Relaxed structures: K4ZnSb2

In K4ZnSb2, a fraction x of the Sb atoms was replaced by Bi. Every composition used one cell of 7 atoms with 2 of these sites, and the atoms and the lattice relaxed.

K4ZnSb2 (R-3m), relaxed in LDA (GPAW):
{"group": "R-3m", "cell": {"a": 5.788, "c": 28.012}, "sites": [["K", "6c", 0, 0, 0.2084], ["K", "6c", 0, 0, 0.3805], ["Sb", "6c", 0, 0, 0.0868], ["Zn", "3a", 0, 0, 0]]}

K4ZnSb2 (R-3m), relaxed in SCAN+rVV10 (VASP):
{"group": "R-3m", "cell": {"a": 5.948, "c": 28.587}, "sites": [["K", "6c", 0, 0, 0.2086], ["K", "6c", 0, 0, 0.3795], ["Sb", "6c", 0, 0, 0.086], ["Zn", "3a", 0, 0, 0]]}

K4ZnBiSb (R3m), relaxed in PBEsol (our DFT code):
{"group": "R3m", "cell": {"a": 5.983, "c": 28.856}, "sites": [["Bi", "3a", 0, 0, 0.9129], ["K", "3a", 0, 0, 0.2079], ["K", "3a", 0, 0, 0.3817], ["K", "3a", 0, 0, 0.6198], ["K", "3a", 0, 0, 0.7898], ["Sb", "3a", 0, 0, 0.0867], ["Zn", "3a", 0, 0, 0.0011]]}

K4ZnBiSb (R3m), relaxed in LDA (GPAW):
{"group": "R3m", "cell": {"a": 5.832, "c": 28.282}, "sites": [["Bi", "3a", 0, 0, 0.0875], ["K", "3a", 0, 0, 0.2098], ["K", "3a", 0, 0, 0.3791], ["K", "3a", 0, 0, 0.6192], ["K", "3a", 0, 0, 0.7924], ["Sb", "3a", 0, 0, 0.9129], ["Zn", "3a", 0, 0, 0.999]]}

K4ZnBiSb (R3m), relaxed in SCAN+rVV10 (VASP):
{"group": "R3m", "cell": {"a": 5.983, "c": 28.846}, "sites": [["Bi", "3a", 0, 0, 0.9128], ["K", "3a", 0, 0, 0.2077], ["K", "3a", 0, 0, 0.3804], ["K", "3a", 0, 0, 0.6221], ["K", "3a", 0, 0, 0.7907], ["Sb", "3a", 0, 0, 0.0858], ["Zn", "3a", 0, 0, 0.0003]]}

K4ZnBiSb (R3m), relaxed in r2SCAN+D3(BJ) (our DFT code):
{"group": "R3m", "cell": {"a": 5.977, "c": 28.852}, "sites": [["Bi", "3a", 0, 0, 0.913], ["K", "3a", 0, 0, 0.2077], ["K", "3a", 0, 0, 0.3804], ["K", "3a", 0, 0, 0.6213], ["K", "3a", 0, 0, 0.7902], ["Sb", "3a", 0, 0, 0.0864], ["Zn", "3a", 0, 0, 0.0009]]}

K4ZnBi2 (R-3m), relaxed in PBEsol (our DFT code):
{"group": "R-3m", "cell": {"a": 6.03, "c": 29.121}, "sites": [["Bi", "6c", 0, 0, 0.0874], ["K", "6c", 0, 0, 0.2094], ["K", "6c", 0, 0, 0.3803], ["Zn", "3a", 0, 0, 0]]}

K4ZnBi2 (R-3m), relaxed in SCAN+rVV10 (VASP):
{"group": "R-3m", "cell": {"a": 6.019, "c": 29.042}, "sites": [["Bi", "6c", 0, 0, 0.0871], ["K", "6c", 0, 0, 0.2087], ["K", "6c", 0, 0, 0.3789], ["Zn", "3a", 0, 0, 0]]}
